Relaxed surfaces of LiNa2TaNb2O6 (R3m)

Miller indices refer to the conventional cell with roughly a = 2.9 Å, c = 51.3 Å. A slab's termination, or an adsorbate's site, needn't be the most stable one. Unless it was free, the lattice is the bulk crystal's, which may come from another functional.

A (0001) slab (2 Li, 4 Na, 4 Nb, 12 O and 2 Ta atoms), relaxed in r2SCAN with the first 12 atoms held:
24
Lattice="2.9432 0 0 0 5.0977 0 0 0 31.9946" pbc="T T F"
Na 0 0 13.23
Na 1.472 2.549 13.23
O 0 1.699 14.759
O 1.472 4.248 14.759
Nb 1.472 0.85 16.077
Nb 0 3.398 16.077
O 0 1.699 17.348
O 1.472 4.248 17.348
Li 0 1.699 19.12
Li 1.472 4.248 19.12
O 1.472 0.85 20.292
O 0 3.398 20.292
Na 0 5.081 7.57
O 1.472 0.831 9.046
O 0 3.416 9.087
Ta 0 1.708 10.315
Ta 1.472 4.241 10.345
O 1.472 0.856 11.626
O 0 3.393 11.642
Nb 1.472 2.555 21.62
Nb 0 5.091 21.647
O 1.472 0.868 22.917
O 0 3.381 22.879
Na 0 1.714 24.393

A (0001) slab (1 Li, 2 Na, 2 Nb, 6 O and 1 Ta atoms), relaxed in r2SCAN with the first 4 atoms held:
12
Lattice="2.9432 0 0 -1.4716 2.5489 0 0 0 30.3693" pbc="T T F"
Li 0 1.699 13.339
O 1.472 0.85 14.512
Nb 0 0 15.844
O 1.472 0.85 17.14
Na 0 0 7.437
O 0 1.699 8.963
Nb 1.472 0.85 10.288
O 0 1.699 11.557
Na 0 1.699 18.799
O 0 0 20.303
Ta 1.472 0.85 21.646
O 0 0 22.785
